Relaxed point defects in Ag2In2Te3Se (C2)

Each is one defect in a periodic cell, named by the atoms that it adds and removes. Nearby atoms may have rearranged, and its site needn't be the most stable one. Unless it was free, the lattice is the bulk crystal's, which may come from another functional.

One interstitial Br atom (Ag12BrIn12Se6Te18, charge -1), relaxed in r2SCAN+rVV10:
49
Lattice="-4.1365 9.6181 -5.7069 4.1365 9.6181 5.7069 5.6998 0 -11.3755" pbc="T T T"
Te 3.01 8.003 -12.904
Te 3.024 14.365 -12.827
Ag 0.865 9.648 -12.388
Te 5.64 17.658 -11.367
Te 5.582 11.068 -11.095
Ag 3.58 6.466 -10.699
Ag 3.61 12.941 -10.521
Te 1.531 11.151 -10.133
In 6.372 3.19 -9.303
In 6.372 15.935 -9.288
In 6.233 9.387 -9.019
Se 4.346 1.753 -8.558
Se 4.236 7.807 -8.515
Se 4.306 14.51 -8.536
In 2.3 9.489 -8.003
In 2.261 3.19 -7.876
In 2.268 16.051 -7.92
Te 0.124 14.426 -7.17
Te 0.115 7.988 -7.138
Te 7.098 11.168 -7.029
Ag -2.072 9.549 -6.567
Ag 4.943 12.844 -6.581
Ag 5.021 6.333 -6.46
Te 2.863 11.18 -5.91
Te 2.864 4.802 -5.679
Te 2.948 17.668 -5.728
Ag 0.738 6.424 -4.938
Ag 0.692 13.004 -4.916
Ag 7.763 9.732 -4.753
Te 5.649 8.009 -4.384
Te -1.413 11.164 -4.444
Te 5.647 14.359 -4.353
In 3.538 3.104 -3.567
In 3.422 9.612 -3.578
In 3.525 16.011 -3.591
Se 1.434 7.969 -2.938
Se 1.448 14.704 -2.892
Se 1.489 1.686 -2.76
Br 1.652 11.578 -2.66
In -0.618 3.161 -2.225
In -0.459 9.677 -2.209
In -0.589 16.068 -2.225
Te 4.786 10.76 -1.312
Ag 2.123 6.46 -0.92
Te 0.014 4.851 -0.082
Ag 2.569 11.905 -0.087
Ag 4.999 9.499 1.207
Te 2.79 14.297 1.241
Te 2.721 7.995 1.332

One interstitial Br atom (Ag12BrIn12Se6Te18, charge +1), relaxed in r2SCAN+rVV10:
49
Lattice="-4.1365 9.6181 -5.7069 4.1365 9.6181 5.7069 5.6998 0 -11.3755" pbc="T T T"
Te 2.974 7.909 -12.843
Ag 0.858 9.421 -11.973
Te 5.663 11.197 -11.416
Te 5.684 17.523 -11.352
Te 5.653 4.524 -11.271
Ag 3.648 12.918 -10.565
Ag 3.903 6.96 -10.508
Te 2.805 4.469 -10.449
Te 1.543 11.18 -10.006
In 6.324 9.531 -9.278
In 6.285 15.826 -9.2
In 6.395 2.855 -9.062
Se 4.198 14.42 -8.474
Se 4.441 1.281 -8.392
Se 4.335 8.125 -8.315
In 2.511 2.986 -7.998
In 2.164 9.519 -7.879
In 2.095 15.873 -7.842
Te 0.046 7.89 -7.064
Te 7.087 11 -7.065
Te 6.807 4.711 -7.02
Ag 4.851 12.531 -6.816
Ag -2.094 9.569 -6.514
Ag 4.694 6.374 -6.353
Te 2.667 4.656 -5.729
Te 2.741 11.124 -5.689
Te 2.697 17.65 -5.748
Ag 0.767 12.946 -4.878
Ag 0.695 6.421 -4.808
Ag 7.804 9.582 -4.799
Te -1.257 11.114 -4.379
Te 5.645 7.926 -4.295
Br 4.154 14.031 -4.181
In 3.415 3.023 -3.579
In 3.476 9.495 -3.523
In 2.904 16.213 -3.415
Se 1.417 1.475 -2.869
Se 1.439 7.977 -2.834
Se 1.097 14.469 -2.75
In -0.624 2.965 -2.231
In -0.579 9.509 -2.212
In -0.926 15.961 -2.106
Te 4.236 11.288 -1.527
Te 4.024 4.692 -1.402
Ag 2.036 12.841 -0.872
Ag 1.945 6.409 -0.783
Ag 4.771 9.764 0.69
Te 2.759 7.936 1.343
Te 2.767 14.281 1.388

One interstitial Br atom (Ag12BrIn12Se6Te18, atomic moments summing to 0.7 μB), relaxed in r2SCAN+rVV10:
49
Lattice="-4.1365 9.6181 -5.7069 4.1365 9.6181 5.7069 5.6998 0 -11.3755" pbc="T T T"
Te 2.983 7.939 -12.882
Te 3.009 14.403 -12.832
Ag 0.92 9.68 -12.386
Te 5.644 17.641 -11.372
Te 5.515 11.093 -11.164
Ag 3.597 6.452 -10.646
Ag 3.569 12.979 -10.54
Te 1.536 11.151 -10.103
In 6.38 3.194 -9.278
In 6.355 15.903 -9.299
In 6.255 9.443 -9.065
Se 4.344 1.737 -8.565
Se 4.249 7.874 -8.531
Se 4.301 14.478 -8.526
In 2.262 9.477 -7.98
In 2.296 3.205 -7.851
In 2.275 16.009 -7.863
Te 0.095 7.977 -7.099
Te 0.12 14.392 -7.089
Te 7.106 11.146 -7.013
Ag -2.092 9.555 -6.588
Ag 5.021 12.889 -6.561
Ag 5.006 6.39 -6.499
Te 2.979 11.149 -5.895
Te 2.975 17.719 -5.758
Te 2.903 4.812 -5.655
Ag 0.824 12.829 -4.97
Ag 0.771 6.404 -4.924
Ag 7.755 9.689 -4.736
Te -1.424 11.132 -4.441
Te 5.661 7.954 -4.338
Te 5.644 14.378 -4.316
In 3.457 9.553 -3.559
In 3.523 16.06 -3.598
In 3.549 3.109 -3.532
Se 1.434 14.724 -2.99
Se 1.443 7.955 -2.914
Se 1.493 1.67 -2.783
Br 1.61 11.595 -2.727
In -0.599 3.127 -2.177
In -0.529 9.586 -2.221
In -0.591 16.078 -2.249
Te 4.663 10.872 -1.292
Ag 2.116 6.442 -0.888
Ag 2.387 12.079 -0.247
Te 0.015 4.842 -0.061
Ag 5.009 9.528 1.13
Te 2.73 8.026 1.314
Te 2.818 14.281 1.293
